Relaxed structures from a DFT study of an adlayer of Me-amd on Al-terminated θ-CuAl2(001)

They can include metastable forms and reference structures, such as a clean host or a free molecule. Learned potentials proposed many of the starting structures, and made any amorphous part.

A slab (Al80C28Cu30H63N14), relaxed in rev-vdW-DF2 with the first 60 atoms held:
215
Lattice="13.5152 0 0 0 13.5152 0 0 0 27.5" pbc="T T F"
Al 2.275 0.068 6
Al 5.474 0.428 6
Al 13.447 2.275 6
Al 3.131 2.635 6
Al 7.681 2.771 6
Al 10.88 3.131 6
Al 5.338 4.978 6
Al 8.537 5.338 6
Al 13.087 5.474 6
Al 2.771 5.834 6
Al 10.744 7.681 6
Al 0.428 8.041 6
Al 4.978 8.177 6
Al 8.177 8.537 6
Al 2.635 10.384 6
Al 5.834 10.744 6
Al 10.384 10.88 6
Al 0.068 11.24 6
Al 8.041 13.087 6
Al 11.24 13.447 6
Cu 0 0 7.218
Cu 9.461 1.352 7.218
Cu 5.406 2.703 7.218
Cu 1.352 4.055 7.218
Cu 10.812 5.406 7.218
Cu 6.758 6.758 7.218
Cu 2.703 8.109 7.218
Cu 12.164 9.461 7.218
Cu 8.109 10.812 7.218
Cu 4.055 12.164 7.218
Al 3.987 0.924 8.435
Al 7.186 1.284 8.435
Al 11.736 1.419 8.435
Al 1.419 1.779 8.435
Al 9.393 3.627 8.435
Al 12.591 3.987 8.435
Al 3.627 4.122 8.435
Al 6.826 4.482 8.435
Al 1.284 6.33 8.435
Al 4.482 6.69 8.435
Al 9.033 6.826 8.435
Al 12.232 7.186 8.435
Al 6.69 9.033 8.435
Al 9.889 9.393 8.435
Al 0.924 9.529 8.435
Al 4.122 9.889 8.435
Al 12.096 11.736 8.435
Al 1.779 12.096 8.435
Al 6.33 12.232 8.435
Al 9.529 12.591 8.435
Cu 0 0 9.653
Cu 9.461 1.352 9.653
Cu 5.406 2.703 9.653
Cu 1.352 4.055 9.653
Cu 10.812 5.406 9.653
Cu 6.758 6.758 9.653
Cu 2.703 8.109 9.653
Cu 12.164 9.461 9.653
Cu 8.109 10.812 9.653
Cu 4.055 12.164 9.653
Al 13.381 2.274 10.691
Al 2.811 5.846 10.738
Al 5.859 10.753 10.732
Al 2.255 0.083 10.773
Al 3.148 2.607 10.822
Al 10.845 3.114 10.823
Al 5.362 4.995 10.765
Al 8.508 5.277 10.836
Al 13.108 5.479 10.849
Al 10.723 7.69 10.763
Al 0.429 7.971 10.751
Al 5.007 8.193 10.761
Al 8.168 8.577 10.831
Al 2.558 10.407 10.825
Al 10.413 10.965 10.767
Al 5.488 0.408 10.897
Al 7.666 2.738 10.907
Al 0.03 11.236 10.874
Al 11.222 13.463 10.898
Al 8.06 13.098 10.955
Cu 1.415 4.106 12.067
Cu 10.86 5.398 12.09
Cu 6.772 6.81 12.124
Cu 2.762 8.064 12.138
Cu 12.199 9.392 12.059
Cu 9.438 1.359 12.238
Cu 5.409 2.722 12.18
Cu 8.103 10.898 12.246
Cu 3.913 12.21 12.181
Cu 13.445 13.424 12.189
Al 4.416 9.836 12.79
Al 1.378 1.857 12.892
Al 12.59 3.717 12.888
Al 3.76 4.518 12.9
Al 9.126 6.958 12.921
Al 0.953 9.5 12.929
Al 9.932 9.455 12.972
Al 9.325 3.74 13.097
Al 12.253 7.171 13.107
Al 3.957 1.036 13.245
Al 7.104 1.126 13.175
Al 6.685 4.616 13.239
Al 1.319 6.284 13.179
Al 11.686 1.267 13.348
Al 6.125 11.98 13.274
Al 4.674 7.06 13.446
Al 6.914 8.953 13.397
Al 12.186 11.439 13.402
Al 9.739 12.621 13.412
Al 1.892 12.835 13.519
N 1.17 9.873 14.8
H 3.153 9.168 14.905
H 5.12 2.817 14.991
H 11.286 3.654 15.024
N 9.32 4.305 15.017
H 2.955 10.921 15.021
N 0.844 5.831 15.092
N 12.327 6.97 15.097
N 7.016 0.822 15.153
N 3.797 1.243 15.219
H 2.559 4.656 15.168
N 7.046 4.788 15.196
N 12.53 10.524 15.241
N 5.905 12.295 15.208
N 11.658 0.974 15.297
H 8.518 2.235 15.279
H 10.788 8.345 15.298
C 2.518 9.956 15.324
H 0.144 1.568 15.387
N 4.808 7.598 15.382
N 6.928 8.576 15.356
H 8.813 9.439 15.439
H 5.019 10.431 15.42
N 9.814 13.065 15.418
H 2.785 7.1 15.548
N 2.06 13.231 15.475
H 5.014 4.977 15.575
H 10.292 6.703 15.643
H 10.51 10.679 15.6
H 8.276 11.685 15.648
H 1.11 3.817 15.74
C 10.543 4.023 15.747
C 8.269 4.712 15.733
C 1.634 4.791 15.747
C 13.252 6.242 15.73
C 0.135 9.958 15.653
C 4.454 2.415 15.764
C 11.123 7.418 15.777
H 0.227 12.307 15.824
C 6.339 13.396 15.822
C 7.766 1.787 15.937
C 10.731 0.321 16.015
C 2.889 0.64 15.986
C 12.745 1.647 15.999
H 3.733 3.201 16.04
C 5.875 8.097 16.027
C 5.255 11.3 16.044
C 5.953 4.955 16.14
C 8.082 9.006 16.134
H 12.557 2.722 16.153
H 10.973 4.908 16.23
C 3.661 7.22 16.2
C 11.436 10.617 16.179
H 7.13 2.591 16.335
C 8.931 12.297 16.279
H 2.568 9.91 16.421
C 1.104 12.632 16.393
H 10.389 3.243 16.515
H 4.322 11.673 16.503
H 8.579 8.161 16.645
H 5.063 2.194 16.653
H 6.026 5.887 16.706
H 3.819 6.263 16.729
H 8.302 1.328 16.782
H 1.918 5.039 16.784
H 11.526 11.534 16.785
H 5.913 4.131 16.877
H 11.251 7.613 16.855
H 7.836 9.771 16.892
H 11.353 9.768 16.87
H 5.923 10.963 16.857
H 1.538 11.762 16.914
H 8.303 12.937 16.905
H 12.955 1.204 16.98
H 3.408 7.98 16.955
H 9.464 11.628 16.975
C 0.26 9.415 17.06
C 8.444 5.019 17.205
C 13.1 5.848 17.187
H 1.181 8.838 17.189
H 0.751 13.325 17.165
C 6.07 0.014 17.308
H 13.127 4.753 17.291
H 12.937 8.74 17.271
C 2.708 1.074 17.429
C 10.759 0.457 17.528
H 1.793 1.685 17.532
H 9.477 5.284 17.45
H 7.794 5.844 17.519
C 5.87 8.155 17.545
H 4.991 13.449 17.487
H 12.171 6.203 17.64
H 6.425 0.961 17.723
H 10.94 1.502 17.817
H 3.542 1.68 17.788
H 8.172 4.141 17.819
H 0.428 6.245 17.774
H 0.225 10.212 17.821
H 5.488 9.131 17.893
H 6.533 12.71 17.88
H 9.822 0.135 17.993
H 5.236 7.381 17.989
H 6.88 8.042 17.956
H 11.568 13.369 17.974
H 2.6 0.211 18.1

A slab (Al80C28Cu30H63N14), relaxed in rev-vdW-DF2 with the first 60 atoms held:
215
Lattice="13.5152 0 0 0 13.5152 0 0 0 27.5" pbc="T T F"
Al 2.275 0.068 6
Al 5.474 0.428 6
Al 13.447 2.275 6
Al 3.131 2.635 6
Al 7.681 2.771 6
Al 10.88 3.131 6
Al 5.338 4.978 6
Al 8.537 5.338 6
Al 13.087 5.474 6
Al 2.771 5.834 6
Al 10.744 7.681 6
Al 0.428 8.041 6
Al 4.978 8.177 6
Al 8.177 8.537 6
Al 2.635 10.384 6
Al 5.834 10.744 6
Al 10.384 10.88 6
Al 0.068 11.24 6
Al 8.041 13.087 6
Al 11.24 13.447 6
Cu 0 0 7.218
Cu 9.461 1.352 7.218
Cu 5.406 2.703 7.218
Cu 1.352 4.055 7.218
Cu 10.812 5.406 7.218
Cu 6.758 6.758 7.218
Cu 2.703 8.109 7.218
Cu 12.164 9.461 7.218
Cu 8.109 10.812 7.218
Cu 4.055 12.164 7.218
Al 3.987 0.924 8.435
Al 7.186 1.284 8.435
Al 11.736 1.419 8.435
Al 1.419 1.779 8.435
Al 9.393 3.627 8.435
Al 12.591 3.987 8.435
Al 3.627 4.122 8.435
Al 6.826 4.482 8.435
Al 1.284 6.33 8.435
Al 4.482 6.69 8.435
Al 9.033 6.826 8.435
Al 12.232 7.186 8.435
Al 6.69 9.033 8.435
Al 9.889 9.393 8.435
Al 0.924 9.529 8.435
Al 4.122 9.889 8.435
Al 12.096 11.736 8.435
Al 1.779 12.096 8.435
Al 6.33 12.232 8.435
Al 9.529 12.591 8.435
Cu 0 0 9.653
Cu 9.461 1.352 9.653
Cu 5.406 2.703 9.653
Cu 1.352 4.055 9.653
Cu 10.812 5.406 9.653
Cu 6.758 6.758 9.653
Cu 2.703 8.109 9.653
Cu 12.164 9.461 9.653
Cu 8.109 10.812 9.653
Cu 4.055 12.164 9.653
Al 11.045 3.077 10.654
Al 7.968 13.051 10.737
Al 2.309 0.125 10.842
Al 5.392 0.407 10.829
Al 7.699 2.823 10.823
Al 5.298 4.969 10.772
Al 8.552 5.365 10.837
Al 13.142 5.483 10.846
Al 2.744 5.816 10.823
Al 10.678 7.723 10.824
Al 0.425 8.057 10.806
Al 5.804 10.704 10.793
Al 10.361 10.83 10.835
Al 0.031 11.241 10.836
Al 0.042 2.272 10.919
Al 3.161 2.649 10.885
Al 4.975 8.186 10.895
Al 8.138 8.532 10.918
Al 2.613 10.334 10.856
Al 11.288 13.414 10.853
Cu 9.466 1.282 12.064
Cu 10.889 5.445 12.081
Cu 6.742 6.732 12.143
Cu 4.022 12.071 12.122
Cu 0.055 0.14 12.209
Cu 5.428 2.682 12.172
Cu 1.4 4.041 12.157
Cu 2.666 8.041 12.169
Cu 8.021 10.791 12.157
Cu 12.072 9.574 12.285
Al 7.132 0.991 12.806
Al 9.646 3.553 12.844
Al 12.378 7.199 12.921
Al 1.696 11.928 12.922
Al 9.732 12.455 12.917
Al 4.402 6.4 12.96
Al 6.922 4.462 13.071
Al 11.622 1.36 13.329
Al 12.649 4.042 13.293
Al 1.335 6.189 13.346
Al 9 6.618 13.288
Al 6.592 9.032 13.287
Al 9.661 9.29 13.339
Al 0.882 9.366 13.302
Al 6.187 12.012 13.312
Al 4.098 0.706 13.374
Al 1.595 1.891 13.378
Al 3.641 3.897 13.437
Al 3.862 9.85 13.444
Al 12.362 11.906 13.466
H 7.667 2.044 14.923
N 7.486 4.14 14.947
H 9.643 2.25 15.104
N 11.041 0.72 15.186
H 6.031 2.614 15.17
N 12.75 4.589 15.212
N 8.984 5.917 15.176
N 7.095 8.575 15.16
H 8.34 11.974 15.238
N 6.331 12.534 15.235
H 2.176 13.502 15.245
N 4.256 0.044 15.254
H 10.745 4.049 15.295
N 1.218 5.825 15.289
H 5.186 7.712 15.272
N 1.031 9.135 15.251
H 12.462 9.084 15.277
N 9.171 9.608 15.294
H 13.187 1.581 15.426
N 1.569 2.391 15.354
C 7.074 2.824 15.435
N 3.546 3.619 15.396
H 11.007 6.391 15.429
N 3.27 9.813 15.392
N 12.524 12.476 15.393
H 2.981 6.928 15.503
H 10.915 10.722 15.487
H 5.294 4.742 15.566
H 6.517 6.595 15.613
C 8.279 4.922 15.718
H 5.264 10.347 15.7
H 0.791 11.469 15.683
C 9.918 1.427 15.776
C 6.167 7.627 15.768
H 13.222 7.594 15.836
H 9.04 0.774 15.862
C 0.198 5.21 15.904
C 10.043 6.591 15.929
H 9.906 7.673 15.901
C 13.301 8.692 15.871
C 8.111 9.045 15.893
C 5.348 13.124 15.907
C 11.651 13.325 15.947
C 2.554 2.983 16.033
C 11.626 4.035 15.954
C 2.104 9.472 15.975
C 7.542 12.2 15.961
C 2.997 13.365 15.963
C 0.482 1.818 16.12
C 2.21 6.467 16.137
C 10.176 10.239 16.137
H 11.8 2.991 16.238
C 4.584 4.224 16.222
C 4.366 10.148 16.299
C 13.476 11.845 16.29
H 2.913 12.338 16.348
H 7.215 2.68 16.516
H 0.767 0.887 16.641
H 7.391 11.306 16.59
H 7.879 13.014 16.62
H 2.829 0.547 16.798
H 10.136 1.852 16.772
H 5.132 3.478 16.818
H 2.704 5.75 16.802
H 1.767 7.243 16.772
H 6.009 7.782 16.846
H 10.71 9.518 16.787
H 9.752 11.024 16.788
H 13.043 10.999 16.849
H 0.086 2.51 16.876
H 11.376 4.602 16.858
H 4.204 4.974 16.933
H 13.157 9.022 16.909
H 4.159 11.04 16.912
H 10.129 6.268 16.974
H 4.6 9.326 16.994
H 0.372 12.552 17.03
C 8.329 4.657 17.212
C 0.068 5.288 17.417
C 8.058 8.892 17.403
C 5.489 13.345 17.398
C 11.355 13.27 17.433
C 2.614 2.925 17.548
H 9.071 3.889 17.484
C 2.049 9.534 17.49
H 6.265 0.596 17.578
H 7.349 4.316 17.569
H 10.269 13.257 17.61
H 12.815 6.034 17.69
H 8.122 7.83 17.69
H 4.556 0.193 17.842
H 13.267 4.33 17.847
H 8.577 5.57 17.764
H 7.105 9.274 17.802
H 2.205 10.572 17.829
H 3.577 2.493 17.862
H 0.996 5.587 17.908
H 2.854 8.934 17.938
H 1.103 9.183 17.907
H 8.871 9.421 17.907
H 5.805 12.438 17.935
H 11.783 12.38 17.905
H 11.753 0.644 17.953
H 1.813 2.326 17.988
H 2.571 3.931 17.992

A slab (Al80C28Cu30H63N14), relaxed in rev-vdW-DF2 with the first 60 atoms held:
215
Lattice="13.5152 0 0 0 13.5152 0 0 0 27.5" pbc="T T F"
Al 2.275 0.068 6
Al 5.474 0.428 6
Al 13.447 2.275 6
Al 3.131 2.635 6
Al 7.681 2.771 6
Al 10.88 3.131 6
Al 5.338 4.978 6
Al 8.537 5.338 6
Al 13.087 5.474 6
Al 2.771 5.834 6
Al 10.744 7.681 6
Al 0.428 8.041 6
Al 4.978 8.177 6
Al 8.177 8.537 6
Al 2.635 10.384 6
Al 5.834 10.744 6
Al 10.384 10.88 6
Al 0.068 11.24 6
Al 8.041 13.087 6
Al 11.24 13.447 6
Cu 0 0 7.218
Cu 9.461 1.352 7.218
Cu 5.406 2.703 7.218
Cu 1.352 4.055 7.218
Cu 10.812 5.406 7.218
Cu 6.758 6.758 7.218
Cu 2.703 8.109 7.218
Cu 12.164 9.461 7.218
Cu 8.109 10.812 7.218
Cu 4.055 12.164 7.218
Al 3.987 0.924 8.435
Al 7.186 1.284 8.435
Al 11.736 1.419 8.435
Al 1.419 1.779 8.435
Al 9.393 3.627 8.435
Al 12.591 3.987 8.435
Al 3.627 4.122 8.435
Al 6.826 4.482 8.435
Al 1.284 6.33 8.435
Al 4.482 6.69 8.435
Al 9.033 6.826 8.435
Al 12.232 7.186 8.435
Al 6.69 9.033 8.435
Al 9.889 9.393 8.435
Al 0.924 9.529 8.435
Al 4.122 9.889 8.435
Al 12.096 11.736 8.435
Al 1.779 12.096 8.435
Al 6.33 12.232 8.435
Al 9.529 12.591 8.435
Cu 0 0 9.653
Cu 9.461 1.352 9.653
Cu 5.406 2.703 9.653
Cu 1.352 4.055 9.653
Cu 10.812 5.406 9.653
Cu 6.758 6.758 9.653
Cu 2.703 8.109 9.653
Cu 12.164 9.461 9.653
Cu 8.109 10.812 9.653
Cu 4.055 12.164 9.653
Al 13.413 2.258 10.685
Al 10.901 3.098 10.722
Al 2.794 5.853 10.741
Al 5.824 10.712 10.748
Al 2.231 0.019 10.836
Al 5.505 0.401 10.842
Al 3.148 2.565 10.841
Al 5.352 4.997 10.777
Al 8.542 5.273 10.831
Al 13.13 5.524 10.83
Al 10.732 7.706 10.764
Al 4.987 8.169 10.807
Al 8.16 8.568 10.846
Al 2.541 10.405 10.767
Al 10.416 10.947 10.765
Al 7.695 2.713 10.915
Al 0.461 8.052 10.912
Al 0.024 11.246 10.857
Al 8.061 13.063 10.928
Al 11.22 13.441 10.88
Cu 1.408 4.048 12.062
Cu 10.88 5.405 12.084
Cu 6.772 6.765 12.142
Cu 12.239 9.435 12.089
Cu 3.956 12.184 12.12
Cu 9.424 1.277 12.228
Cu 5.431 2.708 12.171
Cu 2.68 8.071 12.178
Cu 13.432 13.431 12.172
Cu 8.085 10.865 12.259
Al 12.6 3.684 12.845
Al 1.357 1.76 12.893
Al 3.76 4.524 12.885
Al 9.132 6.968 12.934
Al 4.252 9.823 12.858
Al 7.034 4.445 13.021
Al 9.965 9.466 12.981
Al 7.043 0.99 13.133
Al 3.929 0.972 13.157
Al 9.812 3.512 13.192
Al 1.25 6.211 13.165
Al 12.172 7.216 13.151
Al 1.052 9.759 13.153
Al 6.065 11.823 13.315
Al 11.665 1.193 13.361
Al 6.814 8.947 13.373
Al 9.724 12.56 13.415
Al 4.643 7.031 13.451
Al 12.268 11.442 13.492
Al 1.873 12.473 13.508
H 2.612 8.263 14.936
H 5.173 2.732 14.967
H 2.13 4.22 14.971
N 7.444 4.57 14.962
N 0.701 5.723 15.05
N 6.873 0.695 15.116
N 3.708 1.289 15.101
N 9.694 4.02 15.085
H 5.401 4.953 15.092
N 12.27 6.994 15.134
N 0.905 9.4 15.073
H 8.369 2.12 15.218
N 5.733 12.183 15.213
N 11.617 0.863 15.3
H 0.075 1.538 15.318
H 11.728 3.635 15.267
H 10.723 8.366 15.328
N 6.867 8.627 15.34
N 12.464 10.598 15.343
N 4.855 7.435 15.419
H 8.727 9.548 15.372
H 4.658 10.403 15.386
N 2.194 13.075 15.426
N 9.681 13.081 15.407
C 4.356 2.466 15.647
H 10.444 10.865 15.553
H 8.111 11.741 15.637
H 3.689 3.341 15.712
C 8.586 4.491 15.652
C 1.393 4.606 15.688
C 13.19 6.248 15.741
H 3.153 6.276 15.66
C 1.987 8.704 15.718
C 6.278 4.898 15.753
C 6.163 13.3 15.799
C 2.823 0.656 15.87
C 7.607 1.692 15.878
H 0.7 3.775 15.909
C 10.889 3.951 15.903
H 10.309 6.762 15.913
C 11.127 7.505 15.874
C 13.456 9.871 15.856
C 10.636 0.281 16.008
C 12.792 1.303 16.04
C 5.879 8.052 16.032
C 4.978 11.238 16.026
C 8.011 9.13 16.09
H 6.959 2.497 16.249
H 6.397 5.868 16.239
C 11.316 10.763 16.206
H 1.845 11.184 16.165
H 11.139 4.924 16.336
C 3.939 6.704 16.287
H 2.643 9.369 16.321
C 8.784 12.331 16.268
H 1.616 7.904 16.37
C 1.598 12.213 16.434
H 6.074 4.146 16.538
H 4.078 11.69 16.468
H 0.498 12.288 16.465
H 1.917 4.879 16.622
H 8.53 8.327 16.646
H 13.165 0.512 16.706
H 8.139 1.27 16.744
H 12.625 2.203 16.66
H 4.767 2.288 16.654
H 10.782 3.22 16.724
H 4.427 5.867 16.819
H 7.744 9.928 16.804
H 5.594 10.822 16.845
H 11.385 11.663 16.835
H 11.362 7.826 16.9
H 11.141 9.903 16.866
H 9.312 11.64 16.947
H 8.178 12.972 16.915
H 2.27 2.347 17.061
C 8.57 4.88 17.116
H 3.471 7.334 17.058
C 2.464 1.274 17.211
H 8.158 5.892 17.242
C 13.137 5.953 17.23
C 5.871 13.479 17.274
H 13.104 4.87 17.414
C 0.027 9.653 17.358
H 1.997 12.387 17.446
H 4.79 13.403 17.44
C 10.668 0.441 17.518
C 5.876 8.086 17.549
H 1.566 0.829 17.647
H 9.56 4.854 17.575
H 6.219 0.925 17.665
H 7.915 4.198 17.684
H 0.542 6.323 17.712
H 12.277 6.403 17.734
H 13.173 8.661 17.658
H 1.069 9.716 17.698
H 10.841 1.494 17.782
H 4.956 8.576 17.907
H 12.964 10.405 17.907
H 6.329 12.673 17.869
H 9.741 0.115 18
H 3.274 1.207 17.954
H 5.872 7.071 17.975
H 6.729 8.624 17.967
H 11.494 13.384 17.972

A slab (Al80C28Cu30H63N14), relaxed in rev-vdW-DF2 with the first 60 atoms held:
215
Lattice="13.5152 0 0 0 13.5152 0 0 0 27.5" pbc="T T F"
Al 2.275 0.068 6
Al 5.474 0.428 6
Al 13.447 2.275 6
Al 3.131 2.635 6
Al 7.681 2.771 6
Al 10.88 3.131 6
Al 5.338 4.978 6
Al 8.537 5.338 6
Al 13.087 5.474 6
Al 2.771 5.834 6
Al 10.744 7.681 6
Al 0.428 8.041 6
Al 4.978 8.177 6
Al 8.177 8.537 6
Al 2.635 10.384 6
Al 5.834 10.744 6
Al 10.384 10.88 6
Al 0.068 11.24 6
Al 8.041 13.087 6
Al 11.24 13.447 6
Cu 0 0 7.218
Cu 9.461 1.352 7.218
Cu 5.406 2.703 7.218
Cu 1.352 4.055 7.218
Cu 10.812 5.406 7.218
Cu 6.758 6.758 7.218
Cu 2.703 8.109 7.218
Cu 12.164 9.461 7.218
Cu 8.109 10.812 7.218
Cu 4.055 12.164 7.218
Al 3.987 0.924 8.435
Al 7.186 1.284 8.435
Al 11.736 1.419 8.435
Al 1.419 1.779 8.435
Al 9.393 3.627 8.435
Al 12.591 3.987 8.435
Al 3.627 4.122 8.435
Al 6.826 4.482 8.435
Al 1.284 6.33 8.435
Al 4.482 6.69 8.435
Al 9.033 6.826 8.435
Al 12.232 7.186 8.435
Al 6.69 9.033 8.435
Al 9.889 9.393 8.435
Al 0.924 9.529 8.435
Al 4.122 9.889 8.435
Al 12.096 11.736 8.435
Al 1.779 12.096 8.435
Al 6.33 12.232 8.435
Al 9.529 12.591 8.435
Cu 0 0 9.653
Cu 9.461 1.352 9.653
Cu 5.406 2.703 9.653
Cu 1.352 4.055 9.653
Cu 10.812 5.406 9.653
Cu 6.758 6.758 9.653
Cu 2.703 8.109 9.653
Cu 12.164 9.461 9.653
Cu 8.109 10.812 9.653
Cu 4.055 12.164 9.653
Al 11.042 3.078 10.662
Al 7.964 13.053 10.741
Al 2.305 0.126 10.843
Al 5.389 0.41 10.84
Al 7.697 2.826 10.816
Al 5.303 4.966 10.773
Al 8.55 5.368 10.836
Al 13.142 5.487 10.84
Al 2.746 5.816 10.817
Al 10.676 7.724 10.825
Al 0.424 8.058 10.805
Al 5.801 10.704 10.792
Al 10.358 10.827 10.835
Al 0.026 11.24 10.839
Al 0.038 2.271 10.916
Al 3.161 2.648 10.885
Al 4.974 8.185 10.898
Al 8.136 8.53 10.919
Al 2.61 10.337 10.853
Al 11.285 13.412 10.852
Cu 9.467 1.284 12.06
Cu 10.881 5.446 12.08
Cu 6.739 6.729 12.142
Cu 4.016 12.078 12.121
Cu 0.048 0.136 12.211
Cu 5.425 2.688 12.18
Cu 1.403 4.042 12.152
Cu 2.666 8.042 12.169
Cu 8.016 10.79 12.159
Cu 12.064 9.571 12.289
Al 7.14 1.012 12.815
Al 9.62 3.559 12.84
Al 12.378 7.195 12.916
Al 1.69 11.928 12.924
Al 9.725 12.455 12.915
Al 4.396 6.386 12.956
Al 6.924 4.466 13.088
Al 11.618 1.358 13.322
Al 12.655 4.051 13.267
Al 1.338 6.192 13.341
Al 8.997 6.616 13.3
Al 6.575 9.032 13.276
Al 0.878 9.365 13.299
Al 6.185 12.027 13.3
Al 4.077 0.718 13.372
Al 1.567 1.898 13.388
Al 9.643 9.285 13.353
Al 3.849 9.862 13.44
Al 3.625 3.884 13.45
Al 12.347 11.898 13.466
H 7.665 2.085 14.985
N 7.464 4.18 14.982
H 9.641 2.26 15.096
N 7.05 8.571 15.148
N 11.016 0.709 15.18
H 6.023 2.643 15.2
N 12.744 4.604 15.184
N 8.967 5.96 15.195
N 1.027 9.142 15.25
H 8.342 12 15.22
N 6.329 12.553 15.221
N 4.248 0.05 15.25
H 10.702 4.199 15.326
N 1.203 5.843 15.282
H 5.124 7.742 15.257
H 12.459 9.139 15.306
N 9.142 9.567 15.315
H 2.167 13.512 15.257
H 13.221 1.437 15.428
N 1.533 2.391 15.367
N 3.509 3.623 15.411
H 10.596 7.25 15.352
N 3.262 9.831 15.386
N 12.489 12.457 15.395
C 7.06 2.864 15.48
H 2.982 6.917 15.501
H 10.911 10.638 15.52
H 5.261 4.738 15.591
H 6.437 6.598 15.579
C 8.263 4.961 15.74
C 6.105 7.635 15.749
H 5.256 10.365 15.691
H 0.767 11.473 15.695
C 9.904 1.433 15.769
H 13.192 7.605 15.77
H 9.017 0.795 15.857
H 11.748 2.892 15.871
C 11.63 3.978 15.877
C 0.173 5.233 15.889
C 13.296 8.697 15.865
C 8.053 9.048 15.897
C 7.544 12.226 15.944
C 5.345 13.137 15.897
C 11.614 13.309 15.944
C 2.509 2.995 16.046
C 9.956 6.655 16.023
C 2.097 9.489 15.973
C 2.994 13.386 15.971
C 0.463 1.786 16.134
C 2.196 6.48 16.134
C 4.544 4.226 16.243
C 10.148 10.184 16.164
C 4.358 10.173 16.291
C 13.444 11.837 16.298
H 2.91 12.367 16.376
H 7.181 2.74 16.567
H 10.6 5.962 16.573
H 7.398 11.337 16.578
H 7.879 13.045 16.599
H 0.795 0.916 16.727
H 9.512 7.345 16.75
H 2.835 0.583 16.795
H 10.131 1.858 16.764
H 13.498 2.493 16.826
H 5.083 3.479 16.845
H 2.668 5.765 16.815
H 1.762 7.275 16.751
H 5.952 7.779 16.828
H 10.649 9.455 16.832
H 9.737 10.992 16.795
H 11.502 4.301 16.918
H 4.164 4.981 16.949
H 13.174 8.971 16.922
H 13.019 10.985 16.855
H 4.153 11.07 16.896
H 4.59 9.356 16.994
H 0.326 12.55 17.039
C 8.366 4.7 17.229
C 0.022 5.327 17.4
C 7.914 9.002 17.413
C 11.309 13.252 17.427
C 5.491 13.361 17.388
H 9.079 3.891 17.461
C 2.045 9.56 17.487
H 6.267 0.613 17.564
C 2.55 2.962 17.563
H 7.389 4.409 17.64
H 10.223 13.252 17.598
H 12.684 5.979 17.654
H 6.969 9.476 17.722
H 4.56 0.207 17.835
H 8.701 5.598 17.761
H 7.881 7.968 17.789
H 2.214 10.598 17.82
H 3.5 2.517 17.9
H 13.343 4.346 17.853
H 0.904 5.747 17.887
H 2.842 8.952 17.938
H 1.095 9.225 17.909
H 8.733 9.515 17.926
H 11.724 12.355 17.897
H 5.812 12.455 17.925
H 11.716 0.619 17.953
H 1.731 2.388 18.003
H 2.52 3.976 17.986
